Relaxed structures from a DFT study of Ge on Ga's site in GaN (P63mc)

They can include metastable forms and reference structures, such as a clean host or a free molecule. Learned potentials proposed many of the starting structures, and made any amorphous part.

A periodic cell (Ga77GeN78, charge +1), relaxed in HSE06:
156
Lattice="11.1469 -2.7582 5.178 -1.5924 -8.2745 10.356 6.3697 -5.5163 -10.356" pbc="T T T"
N 7.966 -6.435 -8.404
Ga 6.372 -7.354 -7.769
N 6.368 -7.355 -5.817
N 9.556 -7.354 -5.815
N 12.741 -7.356 -5.816
N 4.778 -4.596 -5.816
Ga 6.371 -9.193 -5.183
Ga 4.778 -6.435 -5.179
Ga 7.961 -6.436 -5.181
Ga 11.142 -6.434 -5.176
N 6.361 -9.207 -3.227
N 9.551 -9.196 -3.226
N 12.738 -9.194 -3.225
N 15.925 -9.186 -3.238
N 4.776 -6.437 -3.227
N 7.959 -6.44 -3.226
N 11.148 -6.436 -3.224
N 3.182 -3.678 -3.226
N 6.369 -3.678 -3.223
Ga 4.769 -10.094 -2.582
Ga 7.962 -10.113 -2.588
Ga 11.144 -10.113 -2.589
Ga 14.331 -10.111 -2.592
Ga 6.367 -7.357 -2.591
Ga 9.554 -7.357 -2.591
Ga 12.739 -7.356 -2.591
Ga 15.925 -7.354 -2.585
Ga 4.776 -4.598 -2.591
Ga 7.96 -4.6 -2.592
N 6.368 -12.873 -0.638
N 4.775 -10.113 -0.638
N 7.961 -10.114 -0.637
N 11.147 -10.114 -0.636
N 14.333 -10.112 -0.64
N 3.184 -7.354 -0.638
N 6.37 -7.355 -0.638
N 9.555 -7.356 -0.637
N 12.74 -7.353 -0.639
N 4.777 -4.596 -0.637
N 7.965 -4.595 -0.63
N 11.143 -4.594 -0.63
N 3.186 -1.838 -0.637
Ga 11.144 -11.951 -0.004
Ga 4.795 -11.941 -0.002
Ga 7.966 -11.949 0.001
Ga 14.331 -11.947 -0.005
Ga 3.185 -9.187 0.005
Ga 6.374 -9.19 0.001
Ga 9.555 -9.195 -0.001
Ga 12.739 -9.193 -0.004
Ga 4.777 -6.435 -0.001
Ga 7.963 -6.439 -0.004
Ga 11.146 -6.438 -0.005
Ga 14.332 -6.436 -0.001
Ga 3.185 -3.679 -0.001
Ga 6.366 -3.68 -0.004
Ga 1.598 -0.922 0.004
N 4.773 -11.954 1.939
N 9.569 -14.71 1.952
N 7.963 -11.953 1.952
N 11.153 -11.965 1.951
N 14.33 -11.951 1.95
N 3.185 -9.194 1.952
N 6.371 -9.192 1.952
N 9.556 -9.195 1.953
N 12.736 -9.192 1.95
N 1.592 -6.435 1.953
N 4.779 -6.436 1.952
N 7.969 -6.425 1.952
N 11.138 -6.424 1.951
N 3.185 -3.676 1.951
N 6.37 -3.678 1.951
N 9.554 -3.611 1.972
Ga 6.37 -12.871 2.588
Ga 9.553 -12.871 2.592
Ga 12.745 -12.853 2.596
Ga 4.778 -10.111 2.587
Ga 7.963 -10.113 2.59
Ga 11.148 -10.115 2.588
Ga 14.329 -10.104 2.588
Ga 3.185 -7.354 2.589
Ga 6.37 -7.353 2.588
Ga 9.555 -7.358 2.591
Ga 12.737 -7.353 2.588
Ga 1.592 -4.596 2.587
Ga 4.771 -4.601 2.589
Ga 7.943 -4.601 2.597
Ga 11.165 -4.6 2.596
Ga 6.358 -1.854 2.597
Ga 3.189 -1.84 2.589
N 14.332 -15.629 4.47
N 6.368 -12.871 4.539
N 9.555 -12.872 4.543
N 12.741 -12.871 4.54
N 1.592 -10.115 4.539
N 4.777 -10.114 4.539
N 7.962 -10.113 4.543
N 11.148 -10.114 4.541
N 3.183 -7.355 4.542
N 6.37 -7.353 4.541
N 9.555 -7.354 4.542
N 12.738 -7.353 4.54
N 1.592 -4.596 4.541
N 4.777 -4.597 4.541
N 7.962 -4.595 4.541
N 11.148 -4.594 4.54
Ga 12.722 -14.7 5.176
Ga 4.777 -11.952 5.179
Ga 7.96 -11.953 5.176
Ga 11.143 -11.949 5.18
Ga 3.185 -9.195 5.175
Ga 6.368 -9.194 5.175
Ga 9.555 -9.195 5.176
Ga 12.739 -9.193 5.178
Ga 1.593 -6.433 5.174
Ga 4.776 -6.436 5.177
Ga 7.961 -6.441 5.18
Ga 11.147 -6.441 5.18
Ga 3.184 -3.677 5.177
Ga 6.364 -3.681 5.183
Ga 9.555 -3.698 5.176
N 12.745 -14.714 7.117
N 7.96 -11.955 7.132
N 11.147 -11.954 7.133
N 3.183 -9.194 7.13
N 6.367 -9.193 7.131
N 9.555 -9.194 7.132
N 1.576 -6.436 7.129
N 4.772 -6.436 7.131
N 7.961 -6.434 7.133
N 11.145 -6.434 7.131
Ga 9.554 -12.872 7.765
Ga 12.742 -12.871 7.764
Ga 1.598 -10.117 7.766
Ga 4.776 -10.113 7.764
Ga 7.961 -10.114 7.751
Ga 11.148 -10.113 7.765
Ga 0.011 -7.37 7.774
Ga 3.181 -7.355 7.764
Ga 6.366 -7.354 7.764
Ga 9.554 -7.354 7.765
N 4.781 -10.112 9.726
N 7.962 -10.113 9.714
N 11.143 -10.112 9.726
N 3.183 -7.355 9.718
N 6.37 -7.359 9.726
N 9.553 -7.359 9.726
Ga 7.961 -11.948 10.33
Ga 6.373 -9.196 10.33
Ga 9.55 -9.196 10.33
Ga 11.15 -11.955 10.351
Ga 3.184 -9.192 10.353
N 11.146 -11.953 12.307
N 6.427 -9.227 12.328
N 9.496 -9.227 12.328
Ge 7.961 -10.113 12.942

A periodic cell (Ga77GeN78, charge +1), relaxed in DD-r2SCAN (18.4% exact exchange):
156
Lattice="11.0986 -2.7462 5.1569 -1.5855 -8.2385 10.3138 6.342 -5.4924 -10.3138" pbc="T T T"
N 7.932 -6.407 -8.369
Ga 6.345 -7.321 -7.736
N 6.34 -7.323 -5.793
N 9.514 -7.322 -5.791
N 12.686 -7.324 -5.792
N 4.757 -4.576 -5.791
Ga 6.344 -9.153 -5.161
Ga 4.757 -6.407 -5.157
Ga 7.927 -6.408 -5.158
Ga 11.094 -6.406 -5.154
N 6.334 -9.167 -3.214
N 9.51 -9.156 -3.213
N 12.683 -9.154 -3.212
N 15.856 -9.146 -3.224
N 4.756 -6.409 -3.213
N 7.925 -6.412 -3.212
N 11.099 -6.408 -3.211
N 3.168 -3.662 -3.212
N 6.341 -3.662 -3.209
Ga 4.749 -10.05 -2.571
Ga 7.927 -10.068 -2.577
Ga 11.096 -10.069 -2.578
Ga 14.269 -10.067 -2.58
Ga 6.34 -7.325 -2.58
Ga 9.512 -7.325 -2.579
Ga 12.684 -7.324 -2.579
Ga 15.856 -7.322 -2.573
Ga 4.755 -4.578 -2.579
Ga 7.925 -4.58 -2.58
N 6.34 -12.816 -0.636
N 4.754 -10.069 -0.636
N 7.926 -10.07 -0.634
N 11.099 -10.07 -0.633
N 14.271 -10.068 -0.636
N 3.17 -7.322 -0.635
N 6.342 -7.323 -0.635
N 9.513 -7.324 -0.634
N 12.685 -7.321 -0.636
N 4.756 -4.577 -0.634
N 7.93 -4.575 -0.627
N 11.095 -4.574 -0.627
N 3.172 -1.83 -0.634
Ga 4.773 -11.889 0
Ga 7.931 -11.898 0.002
Ga 11.095 -11.899 -0.003
Ga 14.269 -11.895 -0.004
Ga 6.346 -9.151 0.002
Ga 9.513 -9.155 0
Ga 12.683 -9.153 -0.003
Ga 3.171 -9.147 0.006
Ga 4.756 -6.407 0
Ga 7.929 -6.411 -0.003
Ga 11.097 -6.411 -0.004
Ga 14.269 -6.408 0.001
Ga 3.171 -3.662 -0.001
Ga 6.338 -3.664 -0.003
Ga 1.591 -0.918 0.005
N 9.527 -14.646 1.944
N 4.752 -11.902 1.932
N 7.928 -11.901 1.945
N 11.104 -11.913 1.944
N 14.267 -11.899 1.943
N 3.171 -9.153 1.945
N 6.344 -9.152 1.945
N 9.514 -9.156 1.945
N 12.68 -9.152 1.943
N 1.585 -6.407 1.946
N 4.758 -6.408 1.944
N 7.935 -6.397 1.944
N 11.09 -6.396 1.943
N 3.172 -3.66 1.944
N 6.343 -3.662 1.944
N 9.512 -3.596 1.965
Ga 6.342 -12.815 2.579
Ga 9.511 -12.815 2.582
Ga 12.689 -12.797 2.586
Ga 4.757 -10.067 2.578
Ga 7.928 -10.069 2.581
Ga 11.099 -10.071 2.578
Ga 14.267 -10.06 2.578
Ga 3.171 -7.321 2.579
Ga 6.342 -7.321 2.579
Ga 9.513 -7.326 2.581
Ga 12.681 -7.321 2.578
Ga 1.586 -4.575 2.578
Ga 4.75 -4.58 2.579
Ga 7.909 -4.581 2.587
Ga 11.116 -4.581 2.586
Ga 3.175 -1.831 2.579
Ga 6.33 -1.845 2.587
N 14.27 -15.561 4.453
N 6.34 -12.815 4.522
N 9.514 -12.816 4.525
N 12.686 -12.816 4.522
N 1.585 -10.071 4.521
N 4.756 -10.07 4.521
N 7.928 -10.069 4.526
N 11.1 -10.07 4.523
N 3.169 -7.323 4.524
N 6.342 -7.321 4.523
N 9.513 -7.322 4.524
N 12.683 -7.321 4.522
N 1.585 -4.576 4.523
N 4.757 -4.576 4.523
N 7.928 -4.575 4.523
N 11.1 -4.574 4.522
Ga 12.667 -14.636 5.157
Ga 4.757 -11.899 5.159
Ga 7.925 -11.901 5.156
Ga 11.094 -11.897 5.16
Ga 3.172 -9.155 5.155
Ga 6.341 -9.154 5.155
Ga 9.514 -9.155 5.156
Ga 12.683 -9.153 5.158
Ga 1.587 -6.405 5.154
Ga 4.755 -6.408 5.157
Ga 7.926 -6.413 5.16
Ga 11.099 -6.412 5.159
Ga 3.17 -3.661 5.157
Ga 6.336 -3.665 5.163
Ga 9.513 -3.681 5.157
N 12.69 -14.65 7.09
N 7.926 -11.903 7.104
N 11.099 -11.902 7.105
N 3.169 -9.154 7.102
N 6.34 -9.153 7.103
N 9.514 -9.154 7.104
N 1.569 -6.408 7.101
N 4.752 -6.408 7.103
N 7.926 -6.406 7.105
N 11.097 -6.405 7.103
Ga 9.512 -12.816 7.735
Ga 12.686 -12.815 7.734
Ga 1.591 -10.073 7.735
Ga 4.755 -10.069 7.734
Ga 7.926 -10.07 7.721
Ga 11.1 -10.069 7.734
Ga 0.011 -7.337 7.743
Ga 3.167 -7.323 7.733
Ga 6.339 -7.321 7.734
Ga 9.513 -7.322 7.734
N 4.76 -10.068 9.687
N 7.927 -10.069 9.675
N 11.094 -10.068 9.687
N 3.169 -7.323 9.678
N 6.342 -7.326 9.687
N 9.511 -7.327 9.687
Ga 7.927 -11.896 10.289
Ga 11.102 -11.903 10.31
Ga 3.17 -9.152 10.311
Ga 6.345 -9.156 10.289
Ga 9.509 -9.156 10.289
N 11.097 -11.9 12.257
N 6.399 -9.187 12.278
N 9.455 -9.187 12.278
Ge 7.927 -10.069 12.891

A periodic cell (Ga77GeN78, charge +1), relaxed in r2SCAN:
156
Lattice="11.1433 -2.7573 5.1844 -1.5919 -8.2718 10.3687 6.3676 -5.5145 -10.3687" pbc="T T T"
N 7.964 -6.433 -8.414
Ga 6.37 -7.351 -7.777
N 6.366 -7.353 -5.825
N 9.553 -7.352 -5.823
N 12.736 -7.354 -5.823
N 4.776 -4.595 -5.823
Ga 6.369 -9.19 -5.187
Ga 4.776 -6.433 -5.183
Ga 7.958 -6.433 -5.185
Ga 11.138 -6.432 -5.18
N 6.359 -9.203 -3.232
N 9.548 -9.193 -3.231
N 12.734 -9.191 -3.23
N 15.92 -9.184 -3.242
N 4.775 -6.435 -3.231
N 7.957 -6.437 -3.23
N 11.144 -6.434 -3.229
N 3.181 -3.677 -3.231
N 6.366 -3.677 -3.227
Ga 4.768 -10.09 -2.584
Ga 7.959 -10.109 -2.589
Ga 11.14 -10.11 -2.59
Ga 14.326 -10.107 -2.593
Ga 6.365 -7.354 -2.592
Ga 9.55 -7.354 -2.592
Ga 12.735 -7.353 -2.592
Ga 15.92 -7.351 -2.586
Ga 4.774 -4.596 -2.592
Ga 7.957 -4.598 -2.593
N 6.366 -12.868 -0.639
N 4.774 -10.109 -0.639
N 7.959 -10.11 -0.638
N 11.144 -10.111 -0.637
N 14.328 -10.108 -0.641
N 3.183 -7.351 -0.639
N 6.368 -7.352 -0.639
N 9.552 -7.354 -0.638
N 12.736 -7.35 -0.64
N 4.776 -4.595 -0.639
N 7.962 -4.594 -0.631
N 11.14 -4.593 -0.631
N 3.185 -1.837 -0.638
Ga 4.793 -11.937 0.001
Ga 7.963 -11.945 0.003
Ga 11.14 -11.947 -0.002
Ga 14.326 -11.943 -0.003
Ga 3.184 -9.184 0.007
Ga 6.372 -9.187 0.003
Ga 9.552 -9.192 0.001
Ga 12.735 -9.19 -0.002
Ga 4.776 -6.433 0.001
Ga 7.961 -6.437 -0.002
Ga 11.142 -6.436 -0.003
Ga 14.327 -6.434 0.001
Ga 3.184 -3.677 0.001
Ga 6.364 -3.679 -0.002
Ga 1.597 -0.922 0.006
N 4.771 -11.95 1.942
N 9.566 -14.705 1.954
N 11.149 -11.96 1.953
N 7.96 -11.949 1.954
N 14.325 -11.946 1.952
N 3.184 -9.19 1.954
N 6.369 -9.189 1.954
N 9.552 -9.192 1.955
N 12.731 -9.188 1.952
N 1.591 -6.433 1.955
N 4.777 -6.434 1.954
N 7.967 -6.423 1.954
N 11.135 -6.422 1.953
N 3.184 -3.675 1.953
N 6.367 -3.677 1.953
N 9.551 -3.614 1.973
Ga 6.368 -12.867 2.593
Ga 9.55 -12.867 2.597
Ga 12.74 -12.848 2.602
Ga 4.776 -10.107 2.592
Ga 7.96 -10.11 2.595
Ga 11.144 -10.111 2.593
Ga 14.325 -10.1 2.593
Ga 3.184 -7.351 2.594
Ga 6.368 -7.35 2.594
Ga 9.552 -7.356 2.596
Ga 12.733 -7.35 2.593
Ga 1.592 -4.594 2.593
Ga 4.769 -4.599 2.594
Ga 7.94 -4.6 2.602
Ga 11.162 -4.6 2.601
Ga 6.355 -1.853 2.602
Ga 3.187 -1.839 2.594
N 14.327 -15.624 4.479
N 6.366 -12.867 4.545
N 9.552 -12.867 4.548
N 12.737 -12.867 4.546
N 1.592 -10.111 4.544
N 4.776 -10.111 4.544
N 7.96 -10.11 4.548
N 11.144 -10.111 4.546
N 3.182 -7.352 4.548
N 6.368 -7.351 4.546
N 9.551 -7.352 4.548
N 12.734 -7.351 4.545
N 1.592 -4.594 4.546
N 4.776 -4.595 4.546
N 7.959 -4.594 4.546
N 11.145 -4.593 4.545
Ga 12.717 -14.695 5.185
Ga 4.776 -11.948 5.187
Ga 7.957 -11.949 5.184
Ga 11.139 -11.945 5.189
Ga 3.184 -9.192 5.183
Ga 6.366 -9.191 5.183
Ga 9.552 -9.192 5.184
Ga 12.735 -9.19 5.186
Ga 1.593 -6.431 5.182
Ga 4.774 -6.434 5.186
Ga 7.958 -6.439 5.188
Ga 11.144 -6.439 5.188
Ga 3.183 -3.676 5.185
Ga 6.362 -3.68 5.191
Ga 9.552 -3.697 5.185
N 12.741 -14.709 7.127
N 7.958 -11.951 7.14
N 11.143 -11.949 7.142
N 3.182 -9.191 7.138
N 6.365 -9.19 7.139
N 9.552 -9.191 7.14
N 1.576 -6.433 7.138
N 4.771 -6.434 7.14
N 7.958 -6.432 7.141
N 11.141 -6.432 7.14
Ga 9.551 -12.868 7.776
Ga 12.737 -12.867 7.776
Ga 1.597 -10.114 7.778
Ga 4.775 -10.11 7.775
Ga 7.958 -10.11 7.762
Ga 11.145 -10.109 7.776
Ga 0.012 -7.367 7.785
Ga 3.18 -7.353 7.775
Ga 6.364 -7.351 7.776
Ga 9.551 -7.352 7.776
N 4.779 -10.108 9.737
N 7.959 -10.11 9.725
N 11.14 -10.109 9.738
N 3.182 -7.352 9.729
N 6.368 -7.356 9.737
N 9.55 -7.356 9.737
Ga 7.959 -11.944 10.345
Ga 6.371 -9.193 10.345
Ga 9.547 -9.193 10.344
Ga 11.147 -11.951 10.366
Ga 3.183 -9.189 10.367
N 11.143 -11.949 12.321
N 6.422 -9.222 12.342
N 9.495 -9.222 12.341
Ge 7.959 -10.11 12.96
